Relaxed structures: P-3m1 NiTe2(0001) on P42/mnm SnO2(110)

8 cells of NiTe2(0001) on 5 of SnO2(110), with [1-100] along [1-10]; the film is strained by +4.1% and +0.8% in the plane and −3.2% along its normal. The learned potential PET-MAD placed the film on the substrate, for up to three pairs of terminations. DFT then relaxed up to 6 Å on each side of the interface, with the rest of the substrate held and the rest of the film rigid, and the same atoms of each slab alone.

The interface (24 Ni, 120 O, 60 Sn and 48 Te atoms), relaxed in r2SCAN+rVV10:
252
Lattice="0 6.7203 0 -16.0241 0 0 0 0 48" pbc="T T F"
O -12.82 0 6.861
O -9.616 0 6.861
O -6.411 0 6.861
O -3.206 0 6.861
O -0.001 0 6.861
O -14.422 2.111 8.034
O -11.217 2.111 8.034
O -8.012 2.111 8.034
O -4.807 2.111 8.034
O -1.602 2.111 8.034
O -14.422 4.6 8.032
O -11.218 4.6 8.032
O -8.013 4.6 8.032
O -4.808 4.6 8.032
O -1.603 4.6 8.032
Sn -14.422 6.716 8.027
Sn -11.217 6.716 8.027
Sn -8.012 6.716 8.027
Sn -4.808 6.716 8.027
Sn -1.603 6.716 8.027
Sn -12.82 3.356 8.297
Sn -9.616 3.356 8.297
Sn -6.411 3.356 8.297
Sn -3.206 3.356 8.297
Sn -0.001 3.356 8.297
O -12.818 6.716 9.474
O -9.613 6.716 9.474
O -6.408 6.716 9.474
O -3.203 6.716 9.474
O 0.001 6.716 9.474
O -12.82 3.359 10.29
O -9.615 3.359 10.29
O -6.41 3.359 10.29
O -3.205 3.359 10.29
O -0.001 3.359 10.29
Sn -12.819 6.718 11.521
Sn -9.615 6.718 11.521
Sn -6.41 6.718 11.521
Sn -3.205 6.718 11.521
Sn 0 6.718 11.521
O -14.422 1.313 11.568
O -11.217 1.313 11.568
O -8.012 1.313 11.568
O -4.807 1.313 11.568
O -1.602 1.313 11.568
Sn -14.422 3.358 11.61
Sn -11.217 3.358 11.61
Sn -8.012 3.358 11.61
Sn -4.808 3.358 11.61
Sn -1.603 3.358 11.61
O -14.422 5.403 11.569
O -11.217 5.403 11.569
O -8.012 5.403 11.569
O -4.807 5.403 11.569
O -1.603 5.403 11.569
O -12.819 3.36 12.867
O -9.614 3.36 12.867
O -6.41 3.36 12.867
O -3.205 3.36 12.867
O 0 3.36 12.867
O -12.819 0 13.615
O -9.614 0 13.615
O -6.41 0 13.615
O -3.205 0 13.615
O 0 0 13.615
Sn -14.422 0 14.921
Sn -11.217 0 14.921
Sn -8.012 0 14.921
Sn -4.807 0 14.921
Sn -1.602 0 14.921
O -14.422 2.054 14.921
O -11.217 2.054 14.921
O -8.012 2.054 14.921
O -4.807 2.054 14.921
O -1.602 2.054 14.921
Sn -12.819 3.36 14.921
Sn -9.614 3.36 14.921
Sn -6.41 3.36 14.921
Sn -3.205 3.36 14.921
Sn 0 3.36 14.921
O -14.422 4.666 14.921
O -11.217 4.666 14.921
O -8.012 4.666 14.921
O -4.807 4.666 14.921
O -1.602 4.666 14.921
O -12.819 0 16.227
O -9.614 0 16.227
O -6.41 0 16.227
O -3.205 0 16.227
O 0 0 16.227
O -12.819 3.36 16.975
O -9.614 3.36 16.975
O -6.41 3.36 16.975
O -3.205 3.36 16.975
O 0 3.36 16.975
Sn -12.819 0 18.281
Sn -9.614 0 18.281
Sn -6.41 0 18.281
Sn -3.205 0 18.281
Sn 0 0 18.281
O -14.422 1.306 18.281
O -11.217 1.306 18.281
O -8.012 1.306 18.281
O -4.807 1.306 18.281
O -1.602 1.306 18.281
Sn -14.422 3.36 18.281
Sn -11.217 3.36 18.281
Sn -8.012 3.36 18.281
Sn -4.807 3.36 18.281
Sn -1.602 3.36 18.281
O -14.422 5.414 18.281
O -11.217 5.414 18.281
O -8.012 5.414 18.281
O -4.807 5.414 18.281
O -1.602 5.414 18.281
O -12.819 3.36 19.587
O -9.614 3.36 19.587
O -6.41 3.36 19.587
O -3.205 3.36 19.587
O 0 3.36 19.587
O -12.819 0 20.335
O -9.614 0 20.335
O -6.41 0 20.335
O -3.205 0 20.335
O 0 0 20.335
O -1.604 2.048 21.65
Sn -12.825 3.365 21.638
Sn -9.617 3.365 21.635
Sn -6.407 3.365 21.636
Sn -3.199 3.365 21.639
Sn 0 3.366 21.642
O -14.42 4.673 21.617
O -11.215 4.669 21.629
O -8.012 4.666 21.634
O -4.809 4.669 21.629
O -1.604 4.673 21.616
Sn -11.235 6.718 21.624
Sn -8.011 6.718 21.584
Sn -4.791 6.718 21.627
O -14.421 2.048 21.65
O -11.214 2.051 21.663
O -8.012 2.052 21.67
O -4.81 2.05 21.663
Sn -14.423 6.719 21.651
Sn -1.601 6.719 21.65
O -9.603 6.688 22.905
O -6.422 6.689 22.911
O -12.808 6.697 22.986
O -3.216 6.698 22.986
O 0 6.696 22.972
O -12.835 3.419 23.678
O -9.62 3.427 23.697
O -6.402 3.426 23.697
O -3.19 3.418 23.678
O -0.002 3.417 23.677
Sn -9.606 0.03 24.892
Sn -6.421 0.03 24.904
Sn 0 0.029 25.021
O -14.414 1.308 25.008
O -11.164 1.321 24.994
O -8.015 1.324 24.985
O -4.86 1.32 25
O -1.609 1.307 25.011
Sn -14.441 3.376 25.044
Sn -11.249 3.386 25.005
Sn -8.011 3.392 24.993
Sn -4.774 3.386 25.008
Sn -1.586 3.376 25.047
Sn -12.809 0.034 25.058
Sn -3.216 0.034 25.056
O -8.016 5.464 25.144
O -14.417 5.458 25.163
O -11.165 5.459 25.151
O -4.857 5.46 25.155
O -1.607 5.458 25.166
O -12.809 3.32 26.283
O -9.608 3.332 26.297
O -6.416 3.334 26.299
O -3.217 3.319 26.284
O 0 3.311 26.299
Te -12.174 0.397 28.109
Te -3.808 0.403 28.121
Te -16.004 0.423 28.174
Te -7.97 0.426 28.228
Te -9.969 3.837 28.371
Te -6 3.84 28.372
Te -14.024 3.907 28.434
Te -1.949 3.914 28.44
Ni -14.033 1.583 29.478
Ni -9.977 1.584 29.487
Ni -5.982 1.585 29.491
Ni -1.94 1.586 29.482
Ni -7.981 4.943 29.576
Ni -12.06 4.983 29.591
Ni -3.911 4.99 29.602
Ni -16 5.021 29.672
Te -11.994 2.696 30.747
Te -3.974 2.703 30.75
Te -15.996 2.726 30.755
Te -10.03 6.08 30.797
Te -5.938 6.082 30.807
Te -7.981 2.708 30.864
Te -14.022 6.126 30.907
Te -1.949 6.131 30.915
Te -15.994 0.404 33.442
Te -11.988 0.404 33.442
Te -7.982 0.404 33.442
Te -3.976 0.404 33.442
Te -13.991 3.764 33.442
Te -9.985 3.764 33.442
Te -5.979 3.764 33.442
Te -1.973 3.764 33.442
Ni -13.992 1.515 34.701
Ni -9.986 1.515 34.701
Ni -5.979 1.515 34.701
Ni -1.973 1.515 34.701
Ni -15.995 4.875 34.701
Ni -11.989 4.875 34.701
Ni -7.982 4.875 34.701
Ni -3.977 4.875 34.701
Te -15.994 2.625 35.96
Te -11.988 2.625 35.96
Te -7.982 2.625 35.96
Te -3.976 2.625 35.96
Te -13.991 5.985 35.96
Te -9.985 5.985 35.96
Te -5.979 5.985 35.96
Te -1.973 5.985 35.96
Te -15.994 0.319 38.618
Te -11.988 0.319 38.618
Te -7.981 0.319 38.618
Te -3.975 0.319 38.618
Te -13.991 3.679 38.618
Te -9.985 3.679 38.618
Te -5.979 3.679 38.618
Te -1.972 3.679 38.618
Ni -13.989 1.417 39.853
Ni -9.983 1.417 39.853
Ni -5.977 1.417 39.853
Ni -1.971 1.417 39.853
Ni -15.992 4.777 39.853
Ni -11.986 4.777 39.853
Ni -7.98 4.777 39.853
Ni -3.974 4.777 39.853
Te -15.994 2.517 41.128
Te -11.988 2.517 41.128
Te -7.982 2.517 41.128
Te -3.976 2.517 41.128
Te -13.991 5.877 41.128
Te -9.985 5.877 41.128
Te -5.979 5.877 41.128
Te -1.973 5.877 41.128

The strained slab of P-3m1 NiTe2(0001) alone (24 Ni and 48 Te atoms), relaxed in r2SCAN+rVV10:
72
Lattice="0 6.7203 0 -16.0241 0 0 0 0 25.92" pbc="T T F"
Te -16 0.526 6.545
Te -11.994 0.526 6.545
Te -7.988 0.526 6.545
Te -3.982 0.526 6.545
Te -13.997 3.886 6.545
Te -9.991 3.886 6.545
Te -5.985 3.886 6.545
Te -1.979 3.886 6.545
Ni -13.997 1.633 7.822
Ni -9.991 1.633 7.822
Ni -5.985 1.633 7.822
Ni -1.979 1.633 7.822
Ni -16 4.994 7.822
Ni -11.994 4.994 7.822
Ni -7.988 4.994 7.822
Ni -3.982 4.994 7.822
Te -16 2.746 9.082
Te -11.994 2.746 9.082
Te -7.988 2.746 9.082
Te -3.982 2.746 9.082
Te -13.997 6.106 9.082
Te -9.991 6.106 9.082
Te -5.985 6.106 9.082
Te -1.979 6.106 9.082
Te -15.991 0.435 11.703
Te -11.985 0.435 11.703
Te -7.979 0.435 11.703
Te -3.973 0.435 11.703
Te -13.988 3.795 11.703
Te -9.982 3.795 11.703
Te -5.976 3.795 11.703
Te -1.97 3.795 11.703
Ni -13.988 1.546 12.963
Ni -9.982 1.546 12.963
Ni -5.976 1.546 12.963
Ni -1.97 1.546 12.963
Ni -15.991 4.906 12.963
Ni -11.985 4.906 12.963
Ni -7.979 4.906 12.963
Ni -3.973 4.906 12.963
Te -15.991 2.656 14.221
Te -11.985 2.656 14.221
Te -7.979 2.656 14.221
Te -3.973 2.656 14.221
Te -13.988 6.017 14.221
Te -9.982 6.017 14.221
Te -5.976 6.017 14.221
Te -1.97 6.017 14.221
Te -15.99 0.35 16.88
Te -11.984 0.35 16.88
Te -7.978 0.35 16.88
Te -3.972 0.35 16.88
Te -13.987 3.71 16.88
Te -9.981 3.71 16.88
Te -5.975 3.71 16.88
Te -1.969 3.71 16.88
Ni -13.986 1.448 18.115
Ni -9.98 1.448 18.115
Ni -5.974 1.448 18.115
Ni -1.968 1.448 18.115
Ni -15.989 4.808 18.115
Ni -11.983 4.808 18.115
Ni -7.977 4.808 18.115
Ni -3.971 4.808 18.115
Te -15.99 2.548 19.389
Te -11.984 2.548 19.389
Te -7.978 2.548 19.389
Te -3.972 2.548 19.389
Te -13.987 5.908 19.389
Te -9.981 5.908 19.389
Te -5.975 5.908 19.389
Te -1.969 5.908 19.389
